Relaxed structures from a DFT study of BH3 adsorbed on α-cristobalite SiO2(101) with 2.4 OSiMe3 and 2.4 OH per nm²

They can include metastable forms and reference structures, such as a clean host or a free molecule. Learned potentials proposed many of the starting structures, and made any amorphous part.

A slab (BC12H51O64Si36), relaxed in r2SCAN+rVV10 with the first 40 atoms held:
164
Lattice="12.8567 0 0 -2.0524 12.6918 0 0 0 29" pbc="T T F"
H 7.08 2.814 5
H 3.353 5.987 5
H -0.375 9.16 5
H 8.755 12.333 5
H 1.73 0.184 5.474
H 10.859 3.357 5.474
H 7.132 6.53 5.474
H 3.405 9.703 5.474
O 5.86 1.102 6.332
O 2.133 4.275 6.332
O 11.262 7.448 6.332
O 7.535 10.621 6.332
Si 6.589 2.542 6.355
Si 2.862 5.715 6.355
Si -0.866 8.888 6.355
Si 8.264 12.061 6.355
Si 2.254 0.294 6.843
O 9.267 0.518 6.773
Si 11.383 3.467 6.843
O 5.539 3.691 6.773
Si 7.656 6.64 6.843
O 1.812 6.864 6.773
Si 3.929 9.813 6.843
O 10.941 10.037 6.773
O 0 2.816 6.898
O 9.129 5.989 6.898
O 5.402 9.162 6.898
O 1.675 12.335 6.898
Si 5.232 0.017 7.345
O 2.383 1.84 7.29
Si 1.505 3.19 7.345
O 11.512 5.013 7.29
Si 10.634 6.363 7.345
O 7.785 8.186 7.29
Si 6.907 9.536 7.345
O 4.058 11.358 7.29
O 7.806 2.577 7.414
O 4.078 5.75 7.414
O 0.351 8.923 7.414
O 9.48 12.096 7.414
Si 9.104 1.721 7.838
Si 5.376 4.892 7.847
Si 1.648 8.069 7.84
O 10.41 2.671 7.867
O 6.681 5.845 7.866
O 2.957 9.016 7.866
Si 10.778 11.235 7.852
O -0.774 12.19 7.865
O 5.269 0.643 8.831
O 1.531 3.816 8.842
O 10.682 6.995 8.829
O 6.931 10.147 8.85
O 8.888 1.125 9.318
O 5.181 4.297 9.335
O 1.427 7.491 9.326
O 10.585 10.636 9.339
O 9.559 5.101 10.233
O 2.1 11.428 10.246
Si 4.811 0.212 10.314
O 0.446 1.913 10.252
Si 1.092 3.392 10.34
Si 10.227 6.573 10.317
O 5.84 8.256 10.287
Si 6.492 9.733 10.35
O 11.08 0.58 10.7
O 3.612 6.934 10.697
Si 9.589 1.182 10.769
O 7.35 3.763 10.774
Si 5.842 4.335 10.81
Si 2.12 7.537 10.782
O -0.118 10.094 10.797
Si -1.621 10.684 10.822
O 3.704 1.248 10.861
O -0.005 4.419 10.935
O 9.128 7.623 10.857
O 5.393 10.77 10.934
O 6.086 0.277 11.299
Si 12.558 0.902 11.277
O 9.683 2.698 11.329
O 2.364 3.441 11.334
Si 8.854 4.084 11.279
O 11.494 6.614 11.311
Si 5.083 7.237 11.292
Si 1.38 10.433 11.308
O 5.905 5.85 11.386
O 2.21 9.045 11.372
O 7.746 9.781 11.363
O -1.527 12.208 11.362
O 8.697 0.287 11.766
Si 3.598 2.529 11.843
O 4.952 3.413 11.787
O 1.243 6.625 11.77
O 10.328 9.794 11.814
Si 5.286 12.107 11.841
Si -0.112 5.747 11.857
Si 8.994 8.882 11.868
O 12.536 1.511 12.776
O 8.905 4.678 12.787
O 5.029 7.825 12.805
O 1.419 11.069 12.801
H 4.624 8.686 12.943
H 1.034 11.943 12.931
H 12.031 2.309 12.957
H 8.449 5.505 12.97
O 3.357 1.992 13.338
O 8.754 8.325 13.349
O -0.321 5.365 13.403
O 5.06 11.739 13.392
H -0.018 8.441 13.535
H 7.639 2.089 13.622
H 5.924 1.725 13.775
H 11.127 8.158 13.858
H 6.421 9.87 14.089
H 3.733 4.967 14.167
H 6.722 6.148 14.24
C 6.878 1.698 14.303
C -0.73 8.069 14.278
H 0.847 3.539 14.434
H 9.805 2.164 14.626
H 5.151 4.043 14.657
H 2.156 6.771 14.714
H 6.853 12.293 14.711
H 11.133 1.016 14.812
Si -0.275 6.333 14.767
Si 8.044 8.155 14.84
Si 5.248 12.65 14.784
Si 3.132 2.653 14.855
C 4.104 4.243 14.897
C 7.441 6.402 15.026
C 6.603 9.315 15.008
H 0.813 1.894 15.066
H 8.229 5.647 15.05
H -0.667 8.74 15.139
H 6.834 2.369 15.161
C 1.313 2.861 15.15
C 10.249 1.428 15.302
H 5.689 8.769 15.251
C 1.447 6.418 15.467
H 10.403 5.478 15.558
H 3.272 11.453 15.558
B 9.253 0.27 15.765
H 6.8 10.037 15.802
H 4.069 4.721 15.879
H 1.805 5.466 15.852
H 3.354 0.45 15.958
C 11.417 5.513 15.96
H 6.899 6.325 15.973
H 9.68 9.589 15.999
C 4.224 11.727 16.017
C 3.775 1.447 16.113
H 4.859 1.364 16.094
H 11.736 4.481 16.125
H 10.601 1.976 16.181
H 1.131 3.246 16.157
H 10.132 7.891 16.187
C 9.291 8.58 16.152
H 8.216 0.686 16.282
H 1.457 7.139 16.29
H 4.736 10.808 16.3
H 7.608 12.066 16.457
H 11.387 6.015 16.93
H 4.034 12.301 16.923
H 3.483 1.772 17.115
H 8.798 8.563 17.128

A slab (C12H48O64Si36), relaxed in r2SCAN+rVV10 with the first 40 atoms held:
160
Lattice="12.8567 0 0 -2.0524 12.6918 0 0 0 29" pbc="T T F"
H 7.08 2.814 5
H 3.353 5.987 5
H -0.375 9.16 5
H 8.755 12.333 5
H 1.73 0.184 5.474
H 10.859 3.357 5.474
H 7.132 6.53 5.474
H 3.405 9.703 5.474
O 5.86 1.102 6.332
O 2.133 4.275 6.332
O 11.262 7.448 6.332
O 7.535 10.621 6.332
Si 6.589 2.542 6.355
Si 2.862 5.715 6.355
Si -0.866 8.888 6.355
Si 8.264 12.061 6.355
Si 2.254 0.294 6.843
O 9.267 0.518 6.773
Si 11.383 3.467 6.843
O 5.539 3.691 6.773
Si 7.656 6.64 6.843
O 1.812 6.864 6.773
Si 3.929 9.813 6.843
O 10.941 10.037 6.773
O 0 2.816 6.898
O 9.129 5.989 6.898
O 5.402 9.162 6.898
O 1.675 12.335 6.898
Si 5.232 0.017 7.345
O 2.383 1.84 7.29
Si 1.505 3.19 7.345
O 11.512 5.013 7.29
Si 10.634 6.363 7.345
O 7.785 8.186 7.29
Si 6.907 9.536 7.345
O 4.058 11.358 7.29
O 7.806 2.577 7.414
O 4.078 5.75 7.414
O 0.351 8.923 7.414
O 9.48 12.096 7.414
Si 9.104 1.722 7.834
Si 5.377 4.891 7.847
Si 1.649 8.069 7.84
O 10.411 2.671 7.866
O 6.681 5.845 7.866
O 2.957 9.015 7.865
Si 10.778 11.235 7.854
O -0.774 12.19 7.865
O 5.28 0.633 8.836
O 1.524 3.801 8.85
O 10.676 7 8.828
O 6.934 10.15 8.847
O 8.878 1.123 9.309
O 5.181 4.295 9.335
O 1.429 7.486 9.325
O 10.586 10.639 9.345
O 9.599 5.07 10.214
O 2.112 11.41 10.239
Si 4.834 0.189 10.321
O 0.481 1.888 10.297
Si 10.243 6.552 10.316
O 5.866 8.229 10.26
Si 6.502 9.713 10.342
Si 1.118 3.372 10.356
O 11.09 0.574 10.651
Si 9.595 1.163 10.75
O 7.369 3.765 10.742
O 3.626 6.933 10.68
Si 5.858 4.325 10.802
Si 2.131 7.527 10.776
O -0.115 10.095 10.793
Si -1.624 10.669 10.83
O 3.728 1.223 10.879
O 9.132 7.57 10.893
O 5.395 10.727 10.943
O 0.016 4.383 10.974
O 6.103 0.235 11.314
Si 12.545 0.883 11.29
O 9.687 2.674 11.327
O 2.405 3.431 11.328
Si 8.872 4.067 11.26
O 11.523 6.597 11.292
Si 5.098 7.228 11.275
O 7.764 9.757 11.344
Si 1.385 10.424 11.305
O 5.91 5.837 11.388
O 2.206 9.032 11.373
O -1.556 12.182 11.404
O 8.72 0.249 11.737
Si 3.632 2.513 11.848
O 4.99 3.389 11.785
O 1.269 6.6 11.764
O 10.339 9.75 11.81
Si 5.311 12.069 11.85
Si -0.092 5.734 11.862
Si 8.994 8.853 11.875
O 12.442 1.488 12.791
O 8.92 4.676 12.761
O 5.048 7.834 12.78
O 1.425 11.061 12.797
H 12.062 2.365 12.904
H 8.461 5.505 12.931
H 4.665 8.708 12.907
H 1.079 11.95 12.926
O 3.385 1.99 13.348
O -0.312 5.386 13.416
O 8.725 8.33 13.364
O 5.137 11.702 13.404
H 0 8.468 13.482
H 7.644 2.148 13.624
H 11.157 8.181 13.853
H 5.963 1.736 13.964
H 3.832 4.957 14.182
H 9.888 0.4 14.273
H 6.805 6.063 14.324
C -0.689 8.107 14.25
H 6.4 9.885 14.298
C 6.977 1.697 14.364
H 0.907 3.591 14.408
H 2.217 6.797 14.62
H 5.216 3.997 14.702
Si -0.216 6.381 14.757
Si 5.454 12.644 14.751
Si 3.166 2.655 14.861
C 4.17 4.224 14.919
Si 8.062 8.119 14.868
H 0.829 1.944 15.034
H 8.368 5.614 15.045
C 1.346 2.901 15.129
C 7.554 6.338 15.073
H -0.609 8.795 15.095
C 6.546 9.17 15.107
C 7.282 12.669 15.116
H 5.65 8.55 15.167
H 7.018 2.328 15.256
H 7.697 11.684 15.329
C 1.527 6.468 15.401
H 10.485 5.566 15.655
H 1.887 5.52 15.796
H 3.423 11.775 15.839
H 4.127 4.702 15.901
H 3.335 0.447 15.96
H 9.527 0.614 15.984
C 11.514 5.599 16.014
H 7.065 6.237 16.047
H 9.657 9.645 15.975
H 6.633 9.732 16.038
H 4.851 1.337 16.13
C 3.767 1.437 16.128
H 1.156 3.29 16.133
H 10.203 7.977 16.147
C 9.324 8.618 16.142
C 4.467 11.89 16.135
H 11.832 4.57 16.197
H 1.57 7.206 16.207
H 4.846 10.902 16.394
H 11.527 6.13 16.968
H 4.497 12.509 17.035
H 3.46 1.763 17.125
H 8.869 8.573 17.136
